Relaxed crystal structures

RbCuZnTe2 (I-4m2), relaxed in r2SCAN+rVV10:
{"group": "I-4m2", "cell": {"a": 4.266, "c": 15.179}, "sites": [["Rb", "2a", 0, 0, 0], ["Cu", "2c", 0, 0.5, 0.25], ["Zn", "2d", 0, 0.5, 0.75], ["Te", "4e", 0, 0, 0.3565]]}

RbCuBeTe2 (I-4m2), relaxed in r2SCAN+rVV10:
{"group": "I-4m2", "cell": {"a": 4.144, "c": 15.104}, "sites": [["Rb", "2a", 0, 0, 0], ["Cu", "2c", 0, 0.5, 0.25], ["Be", "2d", 0, 0.5, 0.75], ["Te", "4e", 0, 0, 0.3513]]}

RbCuBeTe2 (Cmme), relaxed in r2SCAN+rVV10:
{"group": "Cmme", "cell": {"a": 5.958, "b": 14.944, "c": 5.821}, "sites": [["Cu", "4a", 0.25, 0, 0], ["Be", "4b", 0.25, 0, 0.5], ["Rb", "4g", 0, 0.25, 0.7671], ["Te", "8m", 0, 0.1002, 0.2724]]}

CsCuBeTe2 (Pbcm), relaxed in r2SCAN+rVV10:
{"group": "Pbcm", "cell": {"a": 5.9, "b": 6, "c": 15.476}, "sites": [["Cs", "4d", 0.2319, 0.0191, 0.25], ["Cu", "4c", 0.0329, 0.25, 0], ["Be", "4c", 0.4786, 0.25, 0], ["Te", "8e", 0.2716, 0.5201, 0.095]]}

Rb2CuAlAs2 (Ibam), relaxed in r2SCAN+rVV10:
{"group": "Ibam", "cell": {"a": 6.003, "b": 16.317, "c": 6.098}, "sites": [["Al", "4a", 0, 0, 0.25], ["Cu", "4b", 0.5, 0, 0.25], ["As", "8j", 0.238, 0.0857, 0], ["Rb", "8j", 0.7306, 0.1751, 0]]}

Cs2LiCuTe2 (Ibam), relaxed in r2SCAN+rVV10:
{"group": "Ibam", "cell": {"a": 6.872, "b": 16.459, "c": 6.888}, "sites": [["Li", "4a", 0, 0, 0.25], ["Cu", "4b", 0.5, 0, 0.25], ["Te", "8j", 0.2659, 0.0832, 0], ["Cs", "8j", 0.7531, 0.1712, 0]]}

Cs3Li2CuTe3 (Cmme), relaxed in r2SCAN+rVV10:
{"group": "Cmme", "cell": {"a": 6.956, "b": 20.859, "c": 8.217}, "sites": [["Cu", "4a", 0.25, 0, 0], ["Li", "8j", 0.25, 0.164, 0], ["Te", "8m", 0, 0.0775, 0.1659], ["Te", "4g", 0, 0.25, 0.8257], ["Cs", "8m", 0, 0.082, 0.6569], ["Cs", "4g", 0, 0.25, 0.3424]]}

Cs3LiCu2MgTe4 (C2/m), relaxed in r2SCAN+rVV10:
{"group": "C2/m", "cell": {"a": 6.565, "b": 32.153, "c": 6.631, "beta": 90.03}, "sites": [["Li", "4g", 0, 0.1122, 0], ["Mg", "4h", 0, 0.1118, 0.5], ["Cu", "4g", 0, 0.3861, 0], ["Cu", "4h", 0, 0.387, 0.5], ["Te", "8j", 0.2579, 0.1619, 0.2521], ["Te", "8j", 0.2676, 0.0701, 0.7512], ["Cs", "8j", 0.2522, 0.2099, 0.7531], ["Cs", "4i", 0.2546, 0, 0.2492]]}

K2CuAlAs2 (Ibam), relaxed in r2SCAN+rVV10:
{"group": "Ibam", "cell": {"a": 5.91, "b": 15.512, "c": 6.044}, "sites": [["Al", "4a", 0, 0, 0.25], ["Cu", "4b", 0.5, 0, 0.25], ["As", "8j", 0.2384, 0.0919, 0], ["K", "8j", 0.7313, 0.1746, 0]]}

Cs3Li2CuTe3 (Cmme), relaxed in r2SCAN+rVV10:
{"group": "Cmme", "cell": {"a": 7.173, "b": 21.535, "c": 8.253}, "sites": [["Cu", "4c", 0, 0, 0], ["Li", "8j", 0.25, 0.1688, 0], ["Te", "8m", 0, 0.0899, 0.183], ["Te", "4g", 0, 0.25, 0.8236], ["Cs", "8m", 0, 0.0819, 0.6627], ["Cs", "4g", 0, 0.25, 0.3455]]}

Cs3Li2CuTe3 (P-1), relaxed in r2SCAN+rVV10:
{"group": "P-1", "cell": {"a": 7.18, "b": 10.933, "c": 8.122, "alpha": 102.69, "beta": 90.57, "gamma": 83.13}, "sites": [["Cu", "2i", 0.0913, 0.0496, 0.9011], ["Li", "2i", 0.0379, 0.3376, -0.0435], ["Li", "2i", 0.5213, 0.3375, -0.0455], ["Te", "2i", 0.8223, 0.1853, 0.0941], ["Te", "2i", 0.2931, 0.161, 0.7325], ["Te", "2i", 0.7422, 0.4988, 0.8226], ["Cs", "2i", 0.794, 0.158, 0.5667], ["Cs", "2i", 0.3526, 0.1315, 0.2318], ["Cs", "2i", 0.7582, 0.512, 0.3541]]}
